Relaxed structures from a DFT study of the aqueous cleavage of the Si-N bond of Si(CH3)3-NHSiH3 (a cluster model of SiCN) by HF; 3 further explicit waters

They can include metastable forms and fragments. Learned potentials proposed many of the starting structures.

The reactants' complex (3 C, 1 F, 20 H, 1 N, 3 O and 2 Si atoms, singlet), relaxed in B3LYP-D4 in a continuum of water:
30
pbc="F F F"
C -2.475 1.288 0.06
Si -1.233 -0.09 -0.012
C -0.738 -0.692 1.673
C -1.723 -1.459 -1.166
N 0.3 0.648 -0.725
Si 0.376 1.195 -2.442
F 2.299 -0.973 -0.339
O 1.311 2.499 1.186
O 2.938 0.381 1.782
O 1.471 -3.423 0.018
H -3.404 0.923 0.528
H -2.096 2.128 0.665
H -2.725 1.666 -0.943
H -1.612 -1.132 2.18
H 0.047 -1.461 1.609
H -0.364 0.138 2.293
H -2.593 -1.995 -0.751
H -2.007 -1.077 -2.159
H -0.904 -2.185 -1.291
H 0.582 1.438 -0.093
H 1.638 1.946 -2.596
H 0.359 -0.018 -3.281
H -0.798 2.051 -2.707
H 1.103 -0.058 -0.586
H 0.668 2.638 1.897
H 1.905 1.774 1.511
H 2.651 -0.126 2.556
H 2.719 -0.193 0.995
H 1.772 -2.483 -0.112
H 0.534 -3.349 0.25

The products' complex (3 C, 1 F, 20 H, 1 N, 3 O and 2 Si atoms, singlet), relaxed in B3LYP-D4 in a continuum of water:
30
pbc="F F F"
C 2.047 -0.873 2.447
Si 0.698 -1.128 1.2
C -0.786 -0.06 1.516
C 0.267 -2.914 0.941
N -0.566 0.351 -2.461
Si -1.525 -1.084 -2.706
F 1.331 -0.609 -0.252
O -1.901 2.351 -1.025
O 2.37 2.084 -0.59
O 0.169 3.505 0.341
H 2.335 0.19 2.505
H 2.941 -1.465 2.195
H 1.699 -1.187 3.446
H -1.262 -0.358 2.465
H -1.53 -0.162 0.712
H -0.499 1.001 1.595
H -0.475 -3.031 0.135
H -0.165 -3.333 1.866
H 1.161 -3.506 0.684
H -0.268 0.831 -3.313
H -2.646 -0.725 -3.607
H -2.046 -1.516 -1.388
H -0.783 -2.226 -3.307
H 0.047 3.292 1.278
H -2.488 1.899 -0.399
H 0.253 0.226 -1.862
H 2.101 1.154 -0.516
H 1.593 2.588 -0.249
H -1.462 1.615 -1.538
H -0.608 3.092 -0.116

An intermediate (3 C, 1 F, 20 H, 1 N, 3 O and 2 Si atoms, singlet), relaxed in B3LYP-D4 in a continuum of water:
30
pbc="F F F"
C -1.065 -0.165 1.322
Si -0.049 0.187 -0.215
C 0.232 -1.136 -1.512
C 0.384 1.96 -0.635
N -2.07 0.661 -1.245
Si -3.383 -0.525 -1.184
F 1.517 -0.184 0.591
O 2.256 1.256 2.856
O 3.947 0.237 -0.681
O 1.843 -2.656 1.82
H -1.585 -1.134 1.233
H -1.827 0.61 1.492
H -0.424 -0.217 2.215
H 0.138 -2.134 -1.052
H -0.449 -1.092 -2.372
H 1.263 -1.048 -1.889
H 0.286 2.141 -1.718
H -0.292 2.661 -0.119
H 1.416 2.201 -0.341
H -1.782 0.869 -2.207
H -2.803 -1.879 -1.307
H -4.064 -0.366 0.118
H -4.354 -0.31 -2.286
H 1.732 -1.787 1.388
H 1.987 0.74 2.072
H 1.531 1.129 3.486
H 3.085 0.087 -0.247
H 3.903 1.156 -0.985
H -2.361 1.558 -0.844
H 0.988 -2.819 2.247
